Relaxed surfaces of RbTlO (C2/m)

Miller indices refer to the conventional cell with roughly a = 13.6 Å, b = 3.7 Å, c = 6.4 Å, beta = 106.8°. A slab's termination, or an adsorbate's site, needn't be the most stable one. Unless it was free, the lattice is the bulk crystal's, which may come from another functional.

A (31-1) slab (14 O, 14 Rb and 14 Tl atoms), relaxed in r2SCAN+rVV10 with the first 18 atoms held:
42
Lattice="7.3973 0 0 2.949 7.4729 0 0 0 32.7842" pbc="T T F"
Tl 3.329 3.638 13.447
O 4.97 5.334 13.535
Rb 7.037 3.459 13.56
Rb 7.008 7.304 13.727
O 9.075 5.429 13.752
Tl 3.318 7.125 13.841
Tl 8.877 5.283 16.195
Rb 5.188 5.104 16.308
O 3.121 6.98 16.284
Rb 2.21 1.476 16.476
O 7.225 7.074 16.5
Tl 5.917 1.298 16.589
Tl 7.028 6.928 18.944
O 5.72 1.152 19.032
Rb 3.338 6.749 19.057
O 2.427 1.246 19.249
Rb 7.758 3.121 19.224
Tl 4.068 2.943 19.337
Tl 7.003 0.515 7.914
Rb 3.318 0.235 7.96
Rb 3.289 3.88 8.163
O 1.162 2.044 8.296
O 5.382 2.071 8.418
Tl 6.992 3.817 8.381
Tl 5.18 2.021 10.794
O 6.749 3.742 10.837
Rb 1.487 1.85 10.964
O 3.545 3.782 11.021
Rb 8.843 5.638 10.985
Tl 5.14 5.48 11.102
Tl 2.258 1.101 21.682
Rb 5.952 0.943 21.799
O 3.853 2.798 21.763
Rb 5.91 4.73 21.821
O 8.046 2.839 21.947
Tl 2.217 4.559 21.99
Tl 7.803 2.763 24.403
O 2.015 4.51 24.366
O 6.235 4.536 24.488
Rb 4.109 2.7 24.621
Rb 4.079 6.346 24.825
Tl 7.791 6.065 24.87
